Relaxed structures: Ia-3 Y2O3(110) on Fm-3m MgS(100)

2 cells of Y2O3(110) on 12 of MgS(100), with [001] along [011]; the film is strained by +3.8% and −2.1% in the plane and −0.8% along its normal. The learned potential PET-MAD placed the film on the substrate, for up to three pairs of terminations. DFT then relaxed up to 6 Å on each side of the interface, with the rest of the substrate held and the rest of the film rigid, and the same atoms of each slab alone.

The interface (84 Mg, 120 O, 84 S and 80 Y atoms), relaxed in r2SCAN+rVV10:
368
Lattice="10.9889 0 0 0 14.6518 0 0 0 48" pbc="T T F"
S 1.83 1.828 6.569
S 5.493 1.828 6.569
S 9.156 1.828 6.569
S 1.83 5.491 6.569
S 5.493 5.491 6.569
S 9.156 5.491 6.569
S 1.83 9.153 6.569
S 5.493 9.153 6.569
S 9.156 9.153 6.569
S 1.83 12.816 6.569
S 5.493 12.816 6.569
S 9.156 12.816 6.569
Mg 3.66 -0.001 6.752
Mg 7.323 -0.001 6.752
Mg 10.986 -0.001 6.752
Mg 3.66 3.662 6.752
Mg 7.323 3.662 6.752
Mg 10.986 3.662 6.752
Mg 3.66 7.325 6.752
Mg 7.323 7.325 6.752
Mg 10.986 7.325 6.752
Mg 3.66 10.988 6.752
Mg 7.323 10.988 6.752
Mg 10.986 10.988 6.752
Mg 1.831 1.831 9.18
Mg 5.494 1.831 9.18
Mg 9.157 1.831 9.18
Mg 1.831 5.494 9.18
Mg 5.494 5.494 9.18
Mg 9.157 5.494 9.18
Mg 1.831 9.156 9.18
Mg 5.494 9.156 9.18
Mg 9.157 9.156 9.18
Mg 1.831 12.819 9.18
Mg 5.494 12.819 9.18
Mg 9.157 12.819 9.18
S -0.001 3.66 9.26
S 3.662 3.66 9.26
S 7.325 3.66 9.26
S -0.001 7.323 9.26
S 3.662 7.323 9.26
S 7.325 7.323 9.26
S -0.001 10.986 9.26
S 3.662 10.986 9.26
S 7.325 10.986 9.26
S -0.001 14.649 9.26
S 3.662 14.649 9.26
S 7.325 14.649 9.26
Mg 0 0 11.824
Mg 3.663 0 11.824
Mg 7.326 0 11.824
S 1.831 1.831 11.824
S 5.494 1.831 11.824
S 9.157 1.831 11.824
Mg 0 3.663 11.824
Mg 3.663 3.663 11.824
Mg 7.326 3.663 11.824
S 1.831 5.494 11.824
S 5.494 5.494 11.824
S 9.157 5.494 11.824
Mg 0 7.326 11.824
Mg 3.663 7.326 11.824
Mg 7.326 7.326 11.824
S 1.831 9.157 11.824
S 5.494 9.157 11.824
S 9.157 9.157 11.824
Mg 0 10.989 11.824
Mg 3.663 10.989 11.824
Mg 7.326 10.989 11.824
S 1.831 12.82 11.824
S 5.494 12.82 11.824
S 9.157 12.82 11.824
S 0 0 14.414
S 3.663 0 14.414
S 7.326 0 14.414
Mg 1.831 1.831 14.414
Mg 5.494 1.831 14.414
Mg 9.157 1.831 14.414
S 0 3.663 14.414
S 3.663 3.663 14.414
S 7.326 3.663 14.414
Mg 1.831 5.494 14.414
Mg 5.494 5.494 14.414
Mg 9.157 5.494 14.414
S 0 7.326 14.414
S 3.663 7.326 14.414
S 7.326 7.326 14.414
Mg 1.831 9.157 14.414
Mg 5.494 9.157 14.414
Mg 9.157 9.157 14.414
S 0 10.989 14.414
S 3.663 10.989 14.414
S 7.326 10.989 14.414
Mg 1.831 12.82 14.414
Mg 5.494 12.82 14.414
Mg 9.157 12.82 14.414
Mg 0 0 17.004
Mg 3.663 0 17.004
Mg 7.326 0 17.004
S 1.831 1.831 17.004
S 5.494 1.831 17.004
S 9.157 1.831 17.004
Mg 0 3.663 17.004
Mg 3.663 3.663 17.004
Mg 7.326 3.663 17.004
S 1.831 5.494 17.004
S 5.494 5.494 17.004
S 9.157 5.494 17.004
Mg 0 7.326 17.004
Mg 3.663 7.326 17.004
Mg 7.326 7.326 17.004
S 1.831 9.157 17.004
S 5.494 9.157 17.004
S 9.157 9.157 17.004
Mg 0 10.989 17.004
Mg 3.663 10.989 17.004
Mg 7.326 10.989 17.004
S 1.831 12.82 17.004
S 5.494 12.82 17.004
S 9.157 12.82 17.004
S 7.239 3.672 19.501
S 0.018 7.313 19.508
S 3.644 7.327 19.543
S 3.634 -0.001 19.649
S 10.959 0.002 19.567
Mg 5.405 1.78 19.615
Mg 1.799 1.852 19.556
Mg 9.098 1.855 19.583
S 3.622 3.639 19.649
S 10.896 3.665 19.626
Mg 1.856 5.458 19.59
Mg 9.132 5.473 19.593
Mg 5.393 5.566 19.6
Mg 5.486 9.126 19.616
Mg 1.97 9.204 19.592
Mg 9.228 9.182 19.585
S 0.075 10.979 19.615
S 3.752 10.993 19.575
Mg 1.913 12.778 19.583
Mg 5.487 12.825 19.645
Mg 9.178 12.81 19.612
S 7.306 0.012 19.658
S 7.388 7.326 19.661
S 7.397 10.982 19.674
Mg 7.139 3.719 21.858
Mg 0.123 7.309 21.869
Mg 10.69 0.185 22.018
S 1.577 1.792 22.081
S 1.616 5.44 22.185
S 5.31 5.478 22.173
S 5.715 9.121 22.172
S 2.097 9.181 22.233
S 2.02 12.67 22.153
S 9.29 12.86 22.204
S 5.353 1.841 22.306
S 8.88 1.924 22.334
Mg 7.692 7.547 22.277
S 9.552 9.126 22.293
Mg 7.617 10.941 22.269
Mg 0.08 11.076 22.27
S 5.536 12.876 22.283
S 8.957 5.427 22.401
Mg 7.406 14.542 22.351
Mg 3.507 0.028 22.548
Mg 3.487 3.648 22.532
Mg 10.691 3.641 22.525
Mg 4.058 10.926 22.775
Mg 3.634 7.285 23.201
O 7.671 10.892 24.288
O 2.777 3.57 24.411
O 7.762 7.562 24.399
O 2.843 0.079 24.483
O 0.102 11.152 24.491
O 7.396 14.527 24.452
Y 6.481 5.785 24.582
Y 1.17 13.103 24.597
Y 1.333 1.83 24.749
O 10.842 3.516 24.691
O 2.153 7.219 24.676
Y 1.116 9.16 24.745
Y 6.612 1.886 24.764
Y 6.343 9.197 24.823
O 4.753 10.873 24.762
O 10.838 0.103 24.883
Y 1.313 5.211 24.921
O 4.941 7.342 24.862
Y 6.45 12.615 24.879
O 5.736 3.848 25.071
Y 9.287 10.793 25.962
O 8.222 2.07 26.245
Y 9.052 0.002 26.276
Y 3.978 3.449 26.286
O 7.807 5.435 26.334
O 10.61 8.892 26.303
O 2.551 9.434 26.328
Y 8.967 7.352 26.376
O 2.228 12.737 26.415
O 5.263 1.475 26.458
O 10.72 5.849 26.507
Y 3.462 7.349 26.521
O 8.105 12.606 26.519
Y 9.459 3.916 26.575
O 7.704 9.298 26.643
O 5.168 13.101 26.64
Y 3.585 14.645 26.565
O 2.328 1.919 26.726
O 2.675 5.25 26.717
Y 3.822 11.229 26.753
O 10.668 14.586 27.937
O 5.221 7.264 27.953
O 10.52 11.19 28.003
Y 6.689 2.074 28.119
O 5.165 3.849 28.146
Y 1.041 9.429 28.085
O 0.016 3.499 28.185
O 5.491 10.797 28.217
Y 1.102 5.508 28.329
Y 6.677 5.491 28.346
Y 6.662 12.813 28.309
O 7.774 0.151 28.36
O 2.21 7.526 28.438
Y 1.08 12.827 28.36
O 8.182 7.177 28.543
Y 1.125 1.592 28.582
O 8.108 3.743 28.614
Y 6.649 8.927 28.587
O 2.618 14.455 28.627
O 2.502 11.041 28.692
Y 3.869 7.106 29.929
Y 9.363 14.431 29.929
O 5.514 1.74 30.001
O 10.607 5.742 29.989
O 0.019 9.066 30.001
O 5.112 13.068 29.989
O 2.555 5.179 30.085
O 8.05 12.505 30.085
Y 4.228 3.671 30.172
Y 9.71 3.673 30.174
Y 4.216 10.999 30.174
Y 9.722 10.997 30.172
O 2.555 2.161 30.262
O 5.51 5.598 30.343
O 8.05 9.487 30.262
O 0.015 12.924 30.343
Y 3.872 0.234 30.417
O 10.602 1.598 30.358
Y 9.366 7.56 30.417
O 5.107 8.924 30.358
O 8.046 3.598 31.702
O 2.551 10.924 31.702
O 8.145 0.188 31.781
Y 1.135 5.732 31.78
O 2.651 7.514 31.781
Y 6.63 13.058 31.78
O 7.737 7.16 31.943
O 2.243 14.486 31.943
Y 1.122 1.837 32.029
Y 6.619 1.835 32.029
Y 1.124 9.161 32.029
Y 6.617 9.163 32.029
O 0.002 3.839 32.117
O 5.497 11.165 32.117
O 5.092 3.482 32.275
Y 6.609 5.265 32.277
O 10.586 10.808 32.275
Y 1.115 12.591 32.277
O 5.191 0.072 32.355
O 10.685 7.398 32.355
Y 9.363 3.438 33.641
Y 3.869 10.764 33.641
O 2.634 2.074 33.7
O 2.232 5.4 33.714
O 8.129 9.4 33.7
O 7.726 12.726 33.714
O 10.682 1.509 33.798
O 5.187 8.835 33.798
Y 3.527 0.002 33.884
Y 9.01 0.002 33.885
Y 3.516 7.327 33.885
Y 9.022 7.328 33.884
O 5.187 5.817 33.971
O 10.682 13.143 33.971
O 7.721 1.929 34.056
Y 3.875 3.894 34.127
O 8.123 5.256 34.068
O 2.227 9.255 34.056
Y 9.37 11.22 34.127
O 2.629 12.582 34.068
O 10.683 7.261 35.414
O 5.189 14.587 35.414
Y 1.118 2.071 35.49
O 10.584 3.853 35.49
Y 6.613 9.397 35.49
O 5.09 11.179 35.49
O 5.497 3.5 35.656
Y 1.124 5.499 35.74
Y 6.618 5.501 35.74
O 0.002 10.826 35.656
Y 1.124 12.827 35.74
Y 6.619 12.825 35.74
O 2.244 0.175 35.826
O 7.739 7.501 35.826
Y 6.624 1.602 35.991
O 2.652 7.146 35.989
Y 1.13 8.928 35.991
O 8.146 14.472 35.989
O 2.553 3.74 36.067
O 8.047 11.065 36.067
Y 9.39 7.099 37.343
Y 3.896 14.425 37.343
O 10.975 1.716 37.404
O 5.088 5.748 37.393
O 5.48 9.042 37.404
O 10.582 13.074 37.393
O 8.045 5.159 37.485
O 2.55 12.485 37.485
Y 4.213 3.653 37.591
Y 9.716 3.667 37.569
Y 4.222 10.993 37.569
Y 9.708 10.979 37.591
O 8.045 2.159 37.688
O 2.55 9.485 37.688
Y 9.338 0.247 37.804
O 5.125 1.598 37.78
O 0.038 5.585 37.794
Y 3.844 7.573 37.804
O 10.62 8.924 37.78
O 5.533 12.911 37.794
O 2.603 0.175 39.114
O 2.517 3.571 39.134
O 8.098 7.5 39.114
O 8.011 10.897 39.134
Y 6.599 5.703 39.179
Y 1.105 13.029 39.179
O 2.228 7.182 39.393
O 7.723 14.508 39.393
Y 1.101 1.816 39.471
O 5.441 3.856 39.534
Y 6.595 9.142 39.471
O 10.936 11.182 39.534
Y 6.578 1.89 39.586
Y 1.083 9.216 39.586
O 10.545 3.463 39.68
O 5.051 10.789 39.68
O 10.661 0.048 39.825
Y 1.086 5.285 39.831
O 5.166 7.374 39.825
Y 6.58 12.611 39.831
O 5.004 1.51 40.999
Y 3.722 3.354 40.98
O 7.769 5.348 41.007
O 10.498 8.835 40.999
Y 9.216 10.68 40.98
O 2.274 12.674 41.007
Y 3.483 0.007 41.128
Y 3.482 7.304 41.147
Y 8.977 7.333 41.128
Y 8.976 14.63 41.147
O 8.234 2.016 41.23
O 2.74 9.342 41.23
O 10.552 5.727 41.333
O 5.057 13.053 41.333
O 2.188 1.809 41.399
Y 9.279 3.952 41.356
O 7.683 9.135 41.399
Y 3.784 11.278 41.356
O 2.835 5.302 41.454
O 8.329 12.627 41.454

The strained slab of Ia-3 Y2O3(110) alone (120 O and 80 Y atoms), relaxed in r2SCAN+rVV10:
200
Lattice="10.9889 0 0 0 14.6518 0 0 0 30.24" pbc="T T F"
O 2.607 0.087 6.649
O 2.478 3.55 6.574
O 8.101 7.413 6.649
O 7.972 10.876 6.574
O 5.686 3.818 6.825
Y 6.634 5.802 6.784
O 1.916 7.182 6.773
O 0.192 11.144 6.825
Y 1.139 13.128 6.784
O 7.41 14.508 6.773
Y 1.203 1.843 6.979
Y 6.61 1.819 6.976
Y 1.115 9.145 6.976
Y 6.698 9.169 6.979
Y 1.169 5.176 7.149
Y 6.663 12.502 7.149
O 10.765 0.005 7.216
O 10.681 3.439 7.191
O 5.271 7.331 7.216
O 5.186 10.765 7.191
Y 3.92 3.475 8.262
Y 9.415 10.801 8.262
O 5.202 1.534 8.549
O 8.101 2.09 8.458
O 10.697 8.86 8.549
O 2.607 9.415 8.458
Y 9.006 0.002 8.557
O 7.728 5.394 8.569
Y 3.512 7.328 8.558
O 2.234 12.72 8.569
Y 9.029 7.312 8.678
Y 3.534 14.637 8.678
O 2.645 5.255 8.82
O 10.685 5.811 8.811
O 8.139 12.581 8.82
O 5.19 13.137 8.811
O 2.294 1.929 8.882
Y 9.423 3.886 8.913
O 7.788 9.255 8.882
Y 3.929 11.212 8.913
O 5.173 7.259 10.189
O 10.668 14.585 10.189
Y 6.613 2.085 10.314
O 5.089 3.848 10.258
Y 1.118 9.411 10.314
O 10.584 11.174 10.258
O 0.022 3.492 10.464
Y 1.139 5.502 10.541
O 5.516 10.818 10.464
Y 6.633 12.828 10.541
O 7.744 0.178 10.587
Y 6.605 5.497 10.56
O 2.25 7.504 10.588
Y 1.11 12.823 10.56
Y 1.133 1.589 10.789
O 8.142 7.139 10.793
Y 6.628 8.915 10.789
O 2.648 14.465 10.793
O 8.041 3.711 10.871
O 2.547 11.037 10.871
Y 3.866 7.103 12.14
Y 9.361 14.429 12.14
O 5.511 1.737 12.212
O 10.604 5.739 12.199
O 0.017 9.063 12.212
O 5.11 13.065 12.199
O 2.553 5.176 12.295
O 8.047 12.502 12.295
Y 4.225 3.668 12.383
Y 9.707 3.67 12.384
Y 4.213 10.996 12.384
Y 9.719 10.994 12.383
O 2.553 2.158 12.472
O 8.047 9.484 12.472
Y 3.869 0.231 12.628
O 10.599 1.595 12.568
O 5.507 5.595 12.554
Y 9.364 7.557 12.628
O 5.105 8.921 12.568
O 0.012 12.921 12.554
O 8.043 3.595 13.913
O 2.549 10.921 13.913
O 8.142 0.185 13.991
Y 1.132 5.729 13.99
O 2.648 7.511 13.991
Y 6.627 13.055 13.99
Y 1.12 1.835 14.239
Y 6.616 1.833 14.239
O 7.735 7.157 14.153
Y 1.121 9.159 14.239
Y 6.614 9.161 14.239
O 2.24 14.483 14.153
O -0.001 3.836 14.328
O 5.494 11.162 14.328
O 5.089 3.479 14.485
Y 6.606 5.262 14.487
O 10.583 10.805 14.485
Y 1.112 12.588 14.487
O 5.188 0.069 14.565
O 10.682 7.395 14.565
O 2.632 2.072 15.91
Y 9.36 3.435 15.851
O 2.229 5.397 15.925
O 8.126 9.398 15.91
Y 3.866 10.761 15.851
O 7.724 12.723 15.925
O 10.679 1.506 16.009
O 5.184 8.832 16.009
Y 3.525 -0.001 16.094
Y 9.007 -0.001 16.095
Y 3.513 7.325 16.095
Y 9.019 7.325 16.094
O 5.185 5.815 16.182
O 10.679 13.14 16.182
O 7.719 1.926 16.267
Y 3.872 3.891 16.337
O 8.121 5.253 16.279
O 2.224 9.252 16.267
Y 9.367 11.217 16.337
O 2.626 12.579 16.279
O 10.68 7.258 17.624
O 5.186 14.584 17.624
Y 1.116 2.068 17.7
O 10.582 3.85 17.7
Y 6.61 9.394 17.7
O 5.087 11.176 17.7
O 5.494 3.497 17.866
O 0 10.823 17.866
O 2.241 0.172 18.036
Y 1.122 5.497 17.95
Y 6.615 5.498 17.951
O 7.736 7.498 18.036
Y 1.121 12.824 17.951
Y 6.616 12.822 17.95
Y 6.622 1.599 18.201
O 2.649 7.143 18.199
Y 1.127 8.925 18.201
O 8.143 14.469 18.199
O 2.55 3.737 18.277
O 8.045 11.063 18.277
O 10.972 1.714 19.614
O 5.085 5.745 19.603
Y 9.387 7.097 19.553
O 5.478 9.04 19.614
O 10.579 13.071 19.603
Y 3.893 14.423 19.553
O 8.042 5.157 19.695
O 2.547 12.482 19.695
Y 4.21 3.65 19.801
Y 9.713 3.664 19.779
Y 4.219 10.99 19.779
Y 9.705 10.976 19.801
O 8.042 2.157 19.898
O 2.548 9.482 19.898
Y 9.336 0.244 20.014
O 5.123 1.596 19.99
O 0.036 5.582 20.004
Y 3.841 7.57 20.014
O 10.617 8.921 19.99
O 5.53 12.908 20.004
O 2.601 0.172 21.324
O 2.514 3.568 21.345
O 8.095 7.498 21.324
O 8.009 10.894 21.345
Y 6.596 5.7 21.389
Y 1.102 13.026 21.389
O 2.226 7.179 21.603
O 7.72 14.505 21.603
Y 1.098 1.813 21.681
O 5.439 3.853 21.744
Y 6.593 9.139 21.681
O 10.933 11.179 21.744
Y 6.575 1.887 21.796
Y 1.081 9.213 21.796
O 10.542 3.461 21.891
O 5.048 10.787 21.891
O 10.658 0.046 22.036
Y 1.083 5.283 22.041
O 5.164 7.371 22.036
Y 6.577 12.608 22.041
O 5.001 1.507 23.209
Y 3.719 3.352 23.19
O 7.766 5.345 23.217
O 10.496 8.833 23.209
Y 9.213 10.678 23.19
O 2.271 12.671 23.217
Y 3.48 0.004 23.338
Y 8.974 7.33 23.338
O 8.232 2.013 23.44
Y 3.479 7.301 23.357
O 2.737 9.339 23.44
Y 8.973 14.627 23.357
O 10.549 5.724 23.543
O 5.054 13.05 23.543
O 2.186 1.807 23.609
Y 9.276 3.949 23.567
O 7.68 9.133 23.609
Y 3.782 11.275 23.567
O 2.832 5.299 23.664
O 8.326 12.625 23.664

The interface (84 Mg, 120 O, 84 S and 80 Y atoms), relaxed in r2SCAN+rVV10:
368
Lattice="10.9889 0 0 0 14.6518 0 0 0 48" pbc="T T F"
S 1.83 1.828 6.513
S 5.493 1.828 6.513
S 9.156 1.828 6.513
S 1.83 5.491 6.513
S 5.493 5.491 6.513
S 9.156 5.491 6.513
S 1.83 9.153 6.513
S 5.493 9.153 6.513
S 9.156 9.153 6.513
S 1.83 12.816 6.513
S 5.493 12.816 6.513
S 9.156 12.816 6.513
Mg 3.66 -0.001 6.696
Mg 7.323 -0.001 6.696
Mg 10.986 -0.001 6.696
Mg 3.66 3.662 6.696
Mg 7.323 3.662 6.696
Mg 10.986 3.662 6.696
Mg 3.66 7.325 6.696
Mg 7.323 7.325 6.696
Mg 10.986 7.325 6.696
Mg 3.66 10.988 6.696
Mg 7.323 10.988 6.696
Mg 10.986 10.988 6.696
Mg 1.831 1.831 9.124
Mg 5.494 1.831 9.124
Mg 9.157 1.831 9.124
Mg 1.831 5.494 9.124
Mg 5.494 5.494 9.124
Mg 9.157 5.494 9.124
Mg 1.831 9.156 9.124
Mg 5.494 9.156 9.124
Mg 9.157 9.156 9.124
Mg 1.831 12.819 9.124
Mg 5.494 12.819 9.124
Mg 9.157 12.819 9.124
S -0.001 3.66 9.204
S 3.662 3.66 9.204
S 7.325 3.66 9.204
S -0.001 7.323 9.204
S 3.662 7.323 9.204
S 7.325 7.323 9.204
S -0.001 10.986 9.204
S 3.662 10.986 9.204
S 7.325 10.986 9.204
S -0.001 14.649 9.204
S 3.662 14.649 9.204
S 7.325 14.649 9.204
Mg 0 0 11.768
Mg 3.663 0 11.768
Mg 7.326 0 11.768
S 1.831 1.831 11.768
S 5.494 1.831 11.768
S 9.157 1.831 11.768
Mg 0 3.663 11.768
Mg 3.663 3.663 11.768
Mg 7.326 3.663 11.768
S 1.831 5.494 11.768
S 5.494 5.494 11.768
S 9.157 5.494 11.768
Mg 0 7.326 11.768
Mg 3.663 7.326 11.768
Mg 7.326 7.326 11.768
S 1.831 9.157 11.768
S 5.494 9.157 11.768
S 9.157 9.157 11.768
Mg 0 10.989 11.768
Mg 3.663 10.989 11.768
Mg 7.326 10.989 11.768
S 1.831 12.82 11.768
S 5.494 12.82 11.768
S 9.157 12.82 11.768
S 0 0 14.358
S 3.663 0 14.358
S 7.326 0 14.358
Mg 1.831 1.831 14.358
Mg 5.494 1.831 14.358
Mg 9.157 1.831 14.358
S 0 3.663 14.358
S 3.663 3.663 14.358
S 7.326 3.663 14.358
Mg 1.831 5.494 14.358
Mg 5.494 5.494 14.358
Mg 9.157 5.494 14.358
S 0 7.326 14.358
S 3.663 7.326 14.358
S 7.326 7.326 14.358
Mg 1.831 9.157 14.358
Mg 5.494 9.157 14.358
Mg 9.157 9.157 14.358
S 0 10.989 14.358
S 3.663 10.989 14.358
S 7.326 10.989 14.358
Mg 1.831 12.82 14.358
Mg 5.494 12.82 14.358
Mg 9.157 12.82 14.358
Mg 0 0 16.948
Mg 3.663 0 16.948
Mg 7.326 0 16.948
S 1.831 1.831 16.948
S 5.494 1.831 16.948
S 9.157 1.831 16.948
Mg 0 3.663 16.948
Mg 3.663 3.663 16.948
Mg 7.326 3.663 16.948
S 1.831 5.494 16.948
S 5.494 5.494 16.948
S 9.157 5.494 16.948
Mg 0 7.326 16.948
Mg 3.663 7.326 16.948
Mg 7.326 7.326 16.948
S 1.831 9.157 16.948
S 5.494 9.157 16.948
S 9.157 9.157 16.948
Mg 0 10.989 16.948
Mg 3.663 10.989 16.948
Mg 7.326 10.989 16.948
S 1.831 12.82 16.948
S 5.494 12.82 16.948
S 9.157 12.82 16.948
S 3.617 11.018 19.438
S 10.966 0.013 19.516
Mg 9.242 1.832 19.537
Mg 1.793 1.861 19.532
Mg 5.487 1.869 19.542
Mg 1.849 5.498 19.498
Mg 1.763 9.13 19.493
S 10.951 10.974 19.489
Mg 1.663 12.816 19.495
Mg 5.462 12.796 19.454
S 3.635 14.617 19.457
S 7.266 14.649 19.52
S 7.394 3.647 19.593
S 0.031 3.681 19.585
S 3.721 3.675 19.581
Mg 5.557 5.495 19.572
Mg 9.225 5.503 19.614
S 0.009 7.314 19.591
S 3.709 7.317 19.564
Mg 5.486 9.137 19.556
Mg 9.211 9.18 19.601
S 7.248 10.986 19.646
Mg 9.181 12.8 19.587
S 7.383 7.357 19.651
Mg 3.584 0.04 21.833
Mg 3.561 10.996 21.8
Mg 7.054 14.52 21.947
S 1.971 5.511 22.035
S 1.878 9.157 22.041
S 1.983 1.867 22.109
S 1.611 12.763 22.143
S 8.842 12.838 22.139
S 5.497 1.745 22.209
S 9.289 1.847 22.171
Mg 7.301 3.526 22.155
S 5.741 5.475 22.201
Mg 3.909 7.173 22.221
S 5.334 9.222 22.214
Mg 3.923 3.737 22.319
S 9.349 5.47 22.335
Mg 7.274 7.537 22.259
S 9.291 9.175 22.311
Mg 7.013 11.055 22.322
Mg 0.212 3.652 22.514
S 5.096 12.858 22.467
Mg 0.149 7.336 22.558
Mg 0.067 0.008 23.052
Mg 10.955 11 23.177
O 7.255 7.535 24.329
O 3.828 7.086 24.42
O 6.946 11.001 24.395
O 7.175 3.462 24.543
O 0.864 3.627 24.472
O 3.839 3.892 24.52
O 1.581 0.127 24.57
Y 8.339 1.59 24.618
Y 7.954 5.498 24.646
Y 2.524 8.877 24.559
Y 2.282 5.467 24.665
O 0.916 7.38 24.651
O 1.502 10.823 24.748
Y 2.462 12.818 24.748
O 9.802 14.447 24.669
Y 2.572 2.078 24.831
O 9.751 11.284 24.809
Y 8.184 12.843 24.776
O 6.931 0.066 24.907
Y 8.371 9.403 24.879
Y 5.495 7.56 25.93
O 9.541 5.434 26.128
O 4.008 9.364 26.131
O 4.163 12.737 26.087
Y 5.454 3.622 26.155
Y 0.112 0.23 26.334
O 4.367 1.631 26.258
Y 5.612 10.986 26.306
O 9.53 2.024 26.356
O 6.549 5.634 26.399
O 9.951 8.994 26.434
Y 10.977 3.694 26.514
Y 0.087 10.971 26.508
O 1.244 12.96 26.634
Y 5.587 14.42 26.629
O 1.515 5.332 26.744
Y 10.977 7.083 26.712
O 6.967 9.186 26.686
O 1.475 1.986 26.791
O 7.072 12.593 26.765
O 4.05 3.912 28.017
Y 8.193 5.261 28.028
O 4.475 7.233 28.045
O 6.917 3.341 28.118
O 9.534 11.232 28.13
Y 2.872 12.56 28.114
O 9.91 14.546 28.173
Y 3.183 1.849 28.266
O 1.489 7.66 28.349
Y 3.218 9.142 28.277
Y 8.615 9.158 28.297
O 1.54 10.639 28.264
O 6.956 0.325 28.386
Y 8.593 1.845 28.358
O 4.506 11.051 28.423
O 9.838 3.816 28.533
Y 2.826 5.733 28.517
O 9.49 7.075 28.487
O 4.054 14.415 28.462
Y 8.282 13.045 28.566
O 1.48 1.758 29.814
O 6.975 9.084 29.814
Y 5.559 3.892 29.892
O 7.074 5.674 29.893
Y 0.064 11.218 29.892
O 1.58 13 29.893
O 1.172 5.32 30.054
Y 0.051 7.324 30.141
Y 5.548 7.322 30.14
O 6.666 12.646 30.054
Y 0.053 14.647 30.14
Y 5.546 14.649 30.141
O 4.426 1.999 30.229
O 9.92 9.325 30.229
O 9.515 1.643 30.387
Y 0.044 3.425 30.389
O 4.021 8.968 30.387
Y 5.538 10.751 30.389
O 4.12 5.558 30.467
O 9.614 12.884 30.467
O 7.058 0.235 31.811
Y 2.798 1.598 31.753
O 6.655 3.56 31.826
O 1.563 7.56 31.811
Y 8.292 8.924 31.753
O 1.161 10.886 31.826
O 9.611 6.995 31.91
O 4.116 14.321 31.91
Y 2.456 5.488 31.996
Y 7.939 5.488 31.997
Y 2.445 12.814 31.997
Y 7.951 12.814 31.996
O 9.611 3.978 32.083
O 4.116 11.303 32.083
O 1.156 0.089 32.168
Y 8.299 2.054 32.239
O 1.558 3.416 32.18
O 6.651 7.415 32.168
Y 2.804 9.38 32.239
O 7.053 10.742 32.18
O 4.117 5.421 33.526
O 9.612 12.747 33.526
Y 5.542 0.231 33.602
O 4.019 2.013 33.602
Y 0.047 7.557 33.602
O 9.513 9.339 33.602
O 9.92 1.66 33.768
O 4.426 8.986 33.768
Y 0.053 3.661 33.852
Y 5.548 3.659 33.852
O 1.173 5.661 33.938
Y 0.053 10.985 33.852
Y 5.547 10.987 33.852
O 6.668 12.987 33.938
O 7.075 5.306 34.101
Y 5.553 7.088 34.102
O 1.581 12.632 34.101
Y 0.059 14.414 34.102
O 6.976 1.9 34.178
O 1.482 9.226 34.178
O 9.536 3.902 35.523
Y 2.798 5.266 35.464
O 9.937 7.226 35.536
O 4.041 11.228 35.523
Y 8.292 12.592 35.464
O 4.443 14.552 35.536
O 1.484 3.339 35.62
O 6.979 10.665 35.62
Y 3.157 1.831 35.707
Y 8.639 1.833 35.708
Y 3.145 9.159 35.708
Y 8.651 9.157 35.707
O 1.484 0.321 35.796
O 6.979 7.647 35.796
O 4.439 3.758 35.878
O 4.036 7.084 35.892
O 9.933 11.084 35.878
O 9.531 14.41 35.892
Y 8.295 5.72 35.952
Y 2.801 13.046 35.952
O 6.972 1.79 37.216
O 1.477 9.116 37.216
Y 0.068 3.906 37.308
O 1.577 5.687 37.297
Y 5.562 11.232 37.308
O 7.071 13.013 37.297
Y 5.541 0.004 37.534
O 6.678 5.318 37.498
Y 0.046 7.329 37.534
O 1.184 12.644 37.498
O 9.941 2.005 37.627
Y 5.566 7.324 37.553
O 4.446 9.331 37.627
Y 0.071 14.65 37.553
O 4.019 1.65 37.833
Y 5.546 3.416 37.779
O 9.513 8.976 37.833
Y 0.051 10.742 37.779
O 9.6 5.565 37.904
O 4.105 12.891 37.904
Y 8.359 1.618 39.187
O 1.228 3.564 39.209
Y 2.865 8.944 39.187
O 6.723 10.89 39.209
O 1.575 0.238 39.272
O 4.127 7.008 39.28
O 7.069 7.564 39.272
O 9.621 14.334 39.28
Y 2.472 5.509 39.417
Y 7.967 12.835 39.417
O 6.663 0.113 39.524
O 4.138 3.962 39.55
Y 7.945 5.494 39.542
O 1.168 7.439 39.524
O 9.632 11.287 39.55
Y 2.451 12.82 39.542
O 7.035 3.407 39.633
O 1.54 10.733 39.633
Y 2.853 2.015 39.835
Y 8.348 9.341 39.835
O 9.615 2.054 40.905
O 9.693 5.485 40.889
O 4.121 9.38 40.905
O 4.199 12.811 40.889
Y 0.103 0.316 40.956
Y 5.597 7.642 40.956
Y 0.141 3.654 41.117
Y 5.546 3.674 41.124
Y 0.052 11 41.124
Y 5.635 10.979 41.117
O 4.615 1.677 41.283
O 6.355 5.635 41.331
Y 0.074 7.016 41.314
O 10.11 9.003 41.283
O 0.86 12.961 41.331
Y 5.569 14.342 41.314
O 1.547 5.414 41.438
O 7.041 12.74 41.438
O 1.411 1.942 41.515
O 6.905 9.268 41.515
